Relaxed surfaces of CdPbB2O6 (R-3)

Miller indices refer to the conventional cell with roughly a = 4.9 Å, c = 15.9 Å. A slab's termination, or an adsorbate's site, needn't be the most stable one. Unless it was free, the lattice is the bulk crystal's, which may come from another functional.

A (10-14) slab (8 B, 4 Cd, 24 O and 4 Pb atoms), relaxed in r2SCAN+rVV10:
40
Lattice="4.9267 0 0 0 7.7867 0 0 0 24.9019" pbc="T T F"
O 0.782 3.327 7.266
O 4.24 7.203 7.277
O 1.348 0.448 7.943
B 4.861 0.375 7.933
O 3.597 4.171 8.005
B 0.055 4.171 8.065
Cd 2.5 6.248 8.095
Pb 2.404 2.332 8.188
O 4.221 1.35 8.747
O 0.714 5.055 8.914
O 1.794 2.621 10.217
O 3.191 6.483 10.268
Cd 4.881 1.507 10.969
B 2.462 3.548 10.987
O 3.838 3.557 10.972
Pb 0.02 5.425 10.957
O 1.09 7.313 10.995
B 2.465 7.325 11.077
O 1.759 4.42 11.776
O 3.102 0.442 11.891
O 4.288 5.78 13.011
O 0.704 1.802 13.126
B 4.925 6.683 13.825
Pb 2.443 0.797 13.945
B 0.002 2.674 13.915
O 3.552 2.665 13.93
Cd 2.509 4.715 13.933
O 1.374 6.696 13.907
O 4.199 7.526 14.634
O 0.669 3.601 14.685
O 1.75 1.167 15.988
O 3.169 4.872 16.155
Pb 0.059 3.89 16.714
B 2.408 2.051 16.837
Cd 4.89 7.76 16.807
O 3.793 2.051 16.897
O 1.115 5.774 16.958
B 2.529 5.847 16.969
O 1.681 2.895 17.636
O 3.15 6.806 17.625

A (01-12) slab (6 B, 3 Cd, 18 O and 3 Pb atoms), relaxed in r2SCAN+rVV10:
30
Lattice="4.9267 0 0 0 6.03 0 0 0 27.7796" pbc="T T F"
O 1.19 5.289 8.503
B 4.818 5.209 8.903
O 3.973 0.282 9.047
O 4.226 4.007 9.294
Cd 4.871 2.014 10.099
Pb 2.488 5.038 10.121
O 1.807 3.082 10.894
O 0.867 0.105 11.129
O 3.607 5.528 11.946
B 2.452 2.582 12.016
O 3.827 2.57 12.039
B 0.054 5.506 12.038
O 1.752 2.049 13.07
O 0.664 4.892 13.111
Pb 0 3.007 13.89
Cd 2.463 6.022 13.89
O 4.263 1.122 14.668
O 3.175 3.965 14.71
B 4.873 0.508 15.741
O 1.099 3.444 15.741
O 1.32 0.486 15.833
B 2.475 3.432 15.763
O 4.06 5.909 16.651
O 3.12 2.932 16.885
Pb 2.439 0.976 17.658
Cd 0.055 4 17.681
O 0.701 2.008 18.486
O 0.954 5.732 18.733
B 0.109 0.805 18.877
O 3.736 0.725 19.276

A (2-1-16) slab (12 B, 6 Cd, 36 O and 6 Pb atoms), relaxed in r2SCAN+rVV10:
60
Lattice="7.7867 0 0 -3.1171 7.9435 0 0 0 27.1943" pbc="T T F"
O 2.917 7.194 8.552
B 2.356 5.925 8.732
O 4.999 2.034 8.945
O 3.087 4.794 8.855
O 0.951 5.985 8.87
O 2.164 0.891 9.239
Pb 4.148 0.157 9.287
Cd 0.031 0.286 9.312
O 0.78 2.702 9.617
B 1.964 2.168 9.879
B 5.772 2.349 10.037
O 5.84 3.654 10.455
O 6.421 1.32 10.689
Cd 0.156 4.516 10.725
O 4.986 6.475 10.712
O 2.92 2.576 10.802
Pb 3.9 4.548 10.785
O 2.045 5.561 11.429
O 1.045 7.723 11.381
B -1.992 6.831 11.771
B 2.001 6.856 11.878
O 1.08 0.19 12.238
O -1.1 5.911 12.27
Cd 3.058 1.297 12.704
O 0.3 3.105 12.661
Pb 7.006 1.239 12.789
O 2.895 7.263 12.835
O 4.226 4.442 12.944
O 5.115 2.249 13.056
B 5.113 3.545 13.497
B 1.121 3.485 13.697
O 1.119 4.781 14.138
O 2.009 2.588 14.25
Pb -0.772 5.791 14.406
O 0.223 7.71 14.36
O 5.934 3.925 14.533
Cd 3.176 5.732 14.49
O 7.335 1.119 14.924
O -2.633 6.839 14.956
B 4.233 0.174 15.317
B 0.44 0.199 15.424
O 4.189 1.469 15.765
O 2.072 7.25 15.813
Pb 2.334 2.482 16.409
O 3.314 4.454 16.393
O 1.248 0.555 16.483
Cd 6.079 2.514 16.469
O -0.186 5.71 16.505
O 0.394 3.376 16.739
B 0.463 4.68 17.158
B 4.271 4.862 17.315
O 5.455 4.328 17.577
Cd -1.583 6.744 17.882
Pb 2.086 6.873 17.908
O 4.07 6.139 17.955
O 1.235 4.996 18.25
O 5.283 1.044 18.325
O 3.147 2.236 18.339
B 3.878 1.105 18.462
O 0.2 7.779 18.642

A (10-14) slab (12 B, 6 Cd, 36 O and 6 Pb atoms), relaxed in r2SCAN+rVV10 with the first 20 atoms held:
60
Lattice="4.9267 0 0 0 7.7867 0 0 0 30.7286" pbc="T T F"
O 4.27 5.775 13.037
O 0.719 1.823 13.152
B 0 6.673 13.847
Pb 2.463 0.776 13.908
O 3.551 2.654 13.929
Cd 2.463 4.67 13.908
O 1.375 6.685 13.887
B 0 2.667 13.968
O 4.208 7.516 14.663
O 0.657 3.564 14.779
O 1.807 1.106 15.95
O 3.182 4.94 16.065
Cd 0 0 16.821
B 2.463 2.003 16.761
O 3.839 2.015 16.8
Pb 0 3.893 16.821
O 1.088 5.771 16.842
B 2.463 5.784 16.881
O 1.745 2.846 17.577
O 3.12 6.681 17.692
O 0.78 3.329 7.276
O 4.232 7.201 7.282
O 1.344 0.443 7.945
B 4.856 0.372 7.94
O 3.592 4.168 8.008
B 0.051 4.171 8.076
Cd 2.489 6.239 8.087
Pb 2.404 2.325 8.186
O 4.219 1.346 8.757
O 0.704 5.055 8.928
O 1.794 2.614 10.215
O 3.173 6.469 10.262
Cd 4.888 1.529 10.987
B 2.453 3.547 10.98
O 3.828 3.564 10.972
Pb 0.003 5.436 10.974
O 1.081 7.322 10.995
B 2.456 7.322 11.063
O 1.743 4.416 11.768
O 3.11 0.437 11.868
O 4.28 4.232 18.861
O 0.72 0.254 18.961
B 0.01 1.122 19.748
Cd 2.502 3.141 19.741
B 0.008 5.134 19.666
O 1.383 5.135 19.733
O 3.562 1.106 19.757
Pb 2.461 7.02 19.754
O 0.669 2.055 20.514
O 4.217 5.987 20.467
O 1.759 7.401 21.8
O 3.171 3.323 21.972
Pb 0.059 2.344 22.543
Cd 4.901 6.217 22.641
B 2.413 0.499 22.652
O 3.798 0.502 22.72
O 1.12 4.226 22.783
B 2.534 4.298 22.788
O 3.158 5.255 23.446
O 1.683 1.341 23.452
